Relaxed structures: La5Sn3O

In La5Sn3O, one O atom in 4 was replaced by F, S or Cl. All runs used one cell of 36 atoms, in which the atoms and the lattice relaxed.

La5Sn3O (Fmmm), relaxed in r2SCAN:
{"group": "Fmmm", "cell": {"a": 12.348, "b": 12.351, "c": 14.546}, "sites": [["La", "8e", 0.25, 0.25, 0], ["La", "16m", 0, 0.1519, 0.3505], ["La", "16n", 0.1519, 0, 0.1492], ["O", "8i", 0, 0, 0.2498], ["Sn", "8f", 0.25, 0.25, 0.25], ["Sn", "8g", 0.1432, 0, 0.5], ["Sn", "8h", 0, 0.1436, 0]]}

La5Sn3O (Fmmm), relaxed in PBEsol:
{"group": "Fmmm", "cell": {"a": 12.084, "b": 12.087, "c": 14.33}, "sites": [["La", "8e", 0.25, 0.25, 0], ["La", "16m", 0, 0.1566, 0.1522], ["La", "16n", 0.1564, 0, 0.3478], ["O", "8i", 0, 0, 0.25], ["Sn", "8f", 0.25, 0.25, 0.25], ["Sn", "8g", 0.136, 0, 0], ["Sn", "8h", 0, 0.1361, 0.5]]}

La5Sn3O (Fmmm), relaxed in r2SCAN+rVV10:
{"group": "Fmmm", "cell": {"a": 12.262, "b": 12.266, "c": 14.478}, "sites": [["La", "8e", 0.25, 0.25, 0], ["La", "16m", 0, 0.1533, 0.3497], ["La", "16n", 0.1535, 0, 0.1499], ["O", "8i", 0, 0, 0.2498], ["Sn", "8f", 0.25, 0.25, 0.25], ["Sn", "8g", 0.1409, 0, 0.5], ["Sn", "8h", 0, 0.1413, 0]]}

F substituting for O in La5Sn3O (Fmmm), 1 in 4, relaxed in r2SCAN:
{"group": "Amm2", "cell": {"a": 12.317, "b": 12.328, "c": 14.575}, "sites": [["F", "2a", 0, 0, 0.5007], ["La", "4c", 0.1523, 0, 0.1003], ["La", "4c", 0.1608, 0, 0.3957], ["La", "4c", 0.3472, 0, 0.6007], ["La", "4c", 0.3478, 0, 0.8985], ["La", "4d", 0, 0.153, 0.9003], ["La", "4d", 0, 0.1603, 0.6059], ["La", "4e", 0.5, 0.1521, 0.3999], ["La", "4e", 0.5, 0.1526, 0.0989], ["La", "8f", 0.2501, 0.2499, 0.2499], ["O", "2a", 0, 0, 0.0004], ["O", "2b", 0.5, 0, 0.5001], ["O", "2b", 0.5, 0, 0.9989], ["Sn", "4c", 0.1412, 0, 0.749], ["Sn", "4c", 0.3593, 0, 0.2486], ["Sn", "4d", 0, 0.1399, 0.2527], ["Sn", "4e", 0.5, 0.1436, 0.7497], ["Sn", "8f", 0.2487, 0.249, 0.5]]}

F substituting for O in La5Sn3O (Fmmm), 1 in 4, relaxed in PBEsol:
{"group": "Amm2", "cell": {"a": 12.064, "b": 12.073, "c": 14.323}, "sites": [["F", "2a", 0, 0, 0.5009], ["La", "4c", 0.1566, 0, 0.0984], ["La", "4c", 0.1661, 0, 0.3998], ["La", "4c", 0.3422, 0, 0.5971], ["La", "4c", 0.3431, 0, 0.9012], ["La", "4d", 0, 0.1574, 0.9031], ["La", "4d", 0, 0.1658, 0.6021], ["La", "4e", 0.5, 0.1567, 0.4023], ["La", "4e", 0.5, 0.157, 0.0962], ["La", "8f", 0.25, 0.2499, 0.2499], ["O", "2a", 0, 0, 0.0006], ["O", "2b", 0.5, 0, 0.4995], ["O", "2b", 0.5, 0, 0.9989], ["Sn", "4c", 0.1338, 0, 0.7484], ["Sn", "4c", 0.3659, 0, 0.2487], ["Sn", "4d", 0, 0.1332, 0.2535], ["Sn", "4e", 0.5, 0.1359, 0.7493], ["Sn", "8f", 0.2492, 0.2499, 0.5]]}

S substituting for O in La5Sn3O (Fmmm), 1 in 4, relaxed in r2SCAN:
{"group": "Amm2", "cell": {"a": 12.293, "b": 12.281, "c": 14.875}, "sites": [["La", "4c", 0.1528, 0, 0.0984], ["La", "4c", 0.1734, 0, 0.39], ["La", "4c", 0.3455, 0, 0.601], ["La", "4c", 0.3487, 0, 0.8988], ["La", "4d", 0, 0.1556, 0.9009], ["La", "4d", 0, 0.169, 0.6155], ["La", "4e", 0.5, 0.1518, 0.3999], ["La", "4e", 0.5, 0.1539, 0.0959], ["La", "8f", 0.2509, 0.2498, 0.7503], ["O", "2a", 0, 0, 0.9986], ["O", "2b", 0.5, 0, 0.5017], ["O", "2b", 0.5, 0, 0.9979], ["S", "2a", 0, 0, 0.501], ["Sn", "4c", 0.1412, 0, 0.7528], ["Sn", "4c", 0.3664, 0, 0.244], ["Sn", "4d", 0, 0.1318, 0.2542], ["Sn", "4e", 0.5, 0.1418, 0.7487], ["Sn", "8f", 0.2515, 0.2492, 0.9998]]}

S substituting for O in La5Sn3O (Fmmm), 1 in 4, relaxed in PBEsol:
{"group": "Amm2", "cell": {"a": 12.056, "b": 12.036, "c": 14.607}, "sites": [["La", "4c", 0.1561, 0, 0.0971], ["La", "4c", 0.1785, 0, 0.3928], ["La", "4c", 0.3409, 0, 0.5981], ["La", "4c", 0.3445, 0, 0.9009], ["La", "4d", 0, 0.1595, 0.9036], ["La", "4d", 0, 0.1742, 0.6124], ["La", "4e", 0.5, 0.1557, 0.4019], ["La", "4e", 0.5, 0.158, 0.0935], ["La", "8f", 0.2505, 0.2494, 0.7502], ["O", "2a", 0, 0, 0.999], ["O", "2b", 0.5, 0, 0.5015], ["O", "2b", 0.5, 0, 0.9975], ["S", "2a", 0, 0, 0.5008], ["Sn", "4c", 0.1342, 0, 0.7524], ["Sn", "4c", 0.3714, 0, 0.2436], ["Sn", "4d", 0, 0.127, 0.2554], ["Sn", "4e", 0.5, 0.1354, 0.7484], ["Sn", "8f", 0.2509, 0.2493, 0]]}

Cl substituting for O in La5Sn3O (Fmmm), 1 in 4, relaxed in r2SCAN:
{"group": "Amm2", "cell": {"a": 12.291, "b": 12.282, "c": 14.837}, "sites": [["Cl", "2a", 0, 0, 0.5009], ["La", "4c", 0.1528, 0, 0.0994], ["La", "4c", 0.1796, 0, 0.3897], ["La", "4c", 0.3461, 0, 0.601], ["La", "4c", 0.3484, 0, 0.8979], ["La", "4d", 0, 0.1548, 0.901], ["La", "4d", 0, 0.1737, 0.6173], ["La", "4e", 0.5, 0.1519, 0.3996], ["La", "4e", 0.5, 0.1543, 0.0946], ["La", "8f", 0.2504, 0.25, 0.2503], ["O", "2a", 0, 0, 0.9998], ["O", "2b", 0.5, 0, 0.5008], ["O", "2b", 0.5, 0, 0.9968], ["Sn", "4c", 0.1399, 0, 0.7507], ["Sn", "4c", 0.3676, 0, 0.2429], ["Sn", "4d", 0, 0.1301, 0.2576], ["Sn", "4e", 0.5, 0.1427, 0.7484], ["Sn", "8f", 0.25, 0.2498, 0.0001]]}

Cl substituting for O in La5Sn3O (Fmmm), 1 in 4, relaxed in PBEsol:
{"group": "Amm2", "cell": {"a": 12.061, "b": 12.052, "c": 14.546}, "sites": [["Cl", "2a", 0, 0, 0.5012], ["La", "4c", 0.1558, 0, 0.0987], ["La", "4c", 0.1839, 0, 0.3937], ["La", "4c", 0.3417, 0, 0.5975], ["La", "4c", 0.3442, 0, 0.9], ["La", "4d", 0, 0.158, 0.9035], ["La", "4d", 0, 0.179, 0.6133], ["La", "4e", 0.5, 0.1559, 0.4013], ["La", "4e", 0.5, 0.1581, 0.0924], ["La", "8f", 0.2501, 0.2497, 0.7502], ["O", "2a", 0, 0, 0.0005], ["O", "2b", 0.5, 0, 0.5001], ["O", "2b", 0.5, 0, 0.9965], ["Sn", "4c", 0.1332, 0, 0.7498], ["Sn", "4c", 0.3718, 0, 0.2427], ["Sn", "4d", 0, 0.1263, 0.2592], ["Sn", "4e", 0.5, 0.1361, 0.748], ["Sn", "8f", 0.25, 0.2492, 0.0002]]}

Cl substituting for O in La5Sn3O (Fmmm), 1 in 4, relaxed in r2SCAN+rVV10:
{"group": "Amm2", "cell": {"a": 12.219, "b": 12.203, "c": 14.744}, "sites": [["Cl", "2a", 0, 0, 0.5007], ["La", "4c", 0.1539, 0, 0.0994], ["La", "4c", 0.1815, 0, 0.391], ["La", "4c", 0.3446, 0, 0.6], ["La", "4c", 0.347, 0, 0.8985], ["La", "4d", 0, 0.1561, 0.9017], ["La", "4d", 0, 0.1754, 0.6162], ["La", "4e", 0.5, 0.1534, 0.3998], ["La", "4e", 0.5, 0.1559, 0.094], ["La", "8f", 0.2503, 0.25, 0.7503], ["O", "2a", 0, 0, 0.9999], ["O", "2b", 0.5, 0, 0.5004], ["O", "2b", 0.5, 0, 0.9968], ["Sn", "4c", 0.1379, 0, 0.7505], ["Sn", "4c", 0.369, 0, 0.2427], ["Sn", "4d", 0, 0.1286, 0.2581], ["Sn", "4e", 0.5, 0.1407, 0.7483], ["Sn", "8f", 0.2499, 0.2496, 0.0002]]}
